Cubic Y3SiN from first principles

This crystal was derived from La3GeN (Pm-3m; itself a constructed crystal) by replacing La by Y, then replacing Ge by Si.

Structure relaxed by PBEsol in the program GPAW. Also run on that structure: the hybrid HSE06 (VASP). Relaxed separately: the machine-learned potential PET-OMat-S and r2SCAN (VASP).

Computing times, on virtual CPUs of a shared AMD EPYC server
Method | k-points | One run
PBEsol (GPAW) | 8×8×8 | 2.1 min on 2 CPUs
r2SCAN (VASP) | 8×8×8 | not given
HSE06 (VASP) | 8×8×8 | not given
PET-OMat-S | n/a | under 1 s on 1 CPU
One run is the wall time to compute the 5-atom cell from scratch, at fixed geometry with those k-points, plus any analysis of its bands, orbitals and charges, which differs between methods. HSE06 (VASP) takes its exact exchange from every second k-point along each axis.

A machine-learned potential finds that this structure, once disturbed, distorts and gains at least 49 meV per atom. HSE06 tends to make a metal's bands too wide and its moments too large, so a GGA is often nearer to measurement. The density of states is a broadened average over interpolated bands, and can be 20% or more from the value at the Fermi level itself.

{"space_group": "Pm-3m (No. 221)", "abc_angstrom": [4.643, 4.643, 4.643], "angles": [90, 90, 90], "sites": [["N", "1b", 0.5, 0.5, 0.5], ["Si", "1a", 0, 0, 0], ["Y", "3c", 0, 0.5, 0.5]]}

At 0 K, N12 in the program VASP finds no imaginary vibration at the zone centre, though PET-OMat-S finds it unstable, with imaginary vibration in a supercell of 40 atoms (down to 69i cm⁻¹).

Property | Method and value
Formation energy (eV/atom) | PBEsol gives −1.056, PET-OMat-S gives −0.973, r2SCAN gives −1.084
Volume per atom (Å³) | PBEsol gives 20.01, PET-OMat-S gives 20.67, r2SCAN gives 20.66
Bulk modulus (GPa) | PET-OMat-S gives 92, r2SCAN gives 101
Density of states at E_F (states/eV per atom) | PBEsol gives 0.54, HSE06 gives 0.44, r2SCAN gives 0.53
Shear modulus (GPa) | PET-OMat-S gives 57, r2SCAN gives 68
Debye temperature from elasticity (K) | PET-OMat-S gives 410, r2SCAN gives 446

It has no band gap in PBEsol, and the states at the Fermi level are mainly Y d. It has none in HSE06 either.